Relaxed point defects in SnTiO3B2N2 (P312)

Each is one defect in a periodic cell, named by the atoms that it adds and removes. Nearby atoms may have rearranged, and its site needn't be the most stable one. Unless it was free, the lattice is the bulk crystal's, which may come from another functional.

One N vacancy (B16N15O24Sn8Ti8, net moment 1 μB), relaxed in r2SCAN:
71
Lattice="-10.0453 0 0 5.0227 -8.6995 0 0 0 12.2638" pbc="T T T"
Ti -2.494 -7.26 0
Ti 2.527 -7.257 0.005
Ti -5.007 -5.809 0
Ti 0.018 -5.805 0.006
Ti 0.019 -2.911 0
Ti -2.494 -1.46 0
O -5.896 -7.168 1.077
O -0.875 -7.168 1.078
O -3.386 -5.902 1.076
O 1.639 -5.899 1.083
O -5.736 -4.359 1.075
O -0.717 -4.358 1.081
O -8.408 -2.815 1.072
O -3.388 -2.816 1.074
O -5.899 -1.553 1.071
O -0.875 -1.55 1.076
O -8.249 -0.01 1.073
O -3.228 -0.01 1.077
Sn -7.51 -4.357 2.232
Sn -2.5 -4.357 2.22
Sn -10.027 -0.01 2.22
Sn -5.01 -0.014 2.218
B 2.543 -5.797 5.914
N 1.282 -5.066 6.021
B -1.284 -7.958 6.132
B 1.235 -7.959 6.105
B 3.743 -7.97 6.148
N -2.547 -7.229 6.132
N -0.021 -7.235 6.088
N 2.503 -7.232 6.079
B -2.56 -5.78 6.088
B -0.006 -5.787 6.063
B -5.143 -5.73 6.132
N -3.843 -5.051 6.068
N -1.279 -5.064 6.078
B -3.783 -3.606 6.116
B -1.269 -3.615 6.097
B 1.252 -3.623 6.132
N -2.526 -2.889 6.107
N -0.008 -2.895 6.132
B -2.529 -1.44 6.132
N -3.787 -0.714 6.132
B -3.808 -7.942 6.176
N -5.082 -7.196 6.195
N -7.528 -2.928 6.243
N -5.042 -2.902 6.185
B -7.548 -1.451 6.2
B -5.046 -1.44 6.158
B -0.016 -1.443 6.167
N -8.81 -0.71 6.186
N -6.301 -0.714 6.176
N -1.273 -0.718 6.157
B -6.265 -3.654 6.35
Sn -7.516 -4.367 10.032
Sn -2.494 -4.361 10.044
Sn -10.033 -0.006 10.043
Sn -5.004 -0.004 10.046
O -4.116 -7.166 11.188
O 0.907 -7.164 11.193
O -6.627 -5.903 11.189
O -1.604 -5.9 11.191
O -4.274 -4.36 11.187
O 0.745 -4.36 11.192
O -6.628 -2.819 11.181
O -1.607 -2.817 11.188
O -9.141 -1.55 11.183
O -4.117 -1.55 11.186
O -6.786 -0.008 11.185
O -1.767 -0.008 11.19
Ti -5.008 -2.909 12.258
Ti -7.521 -1.463 12.257
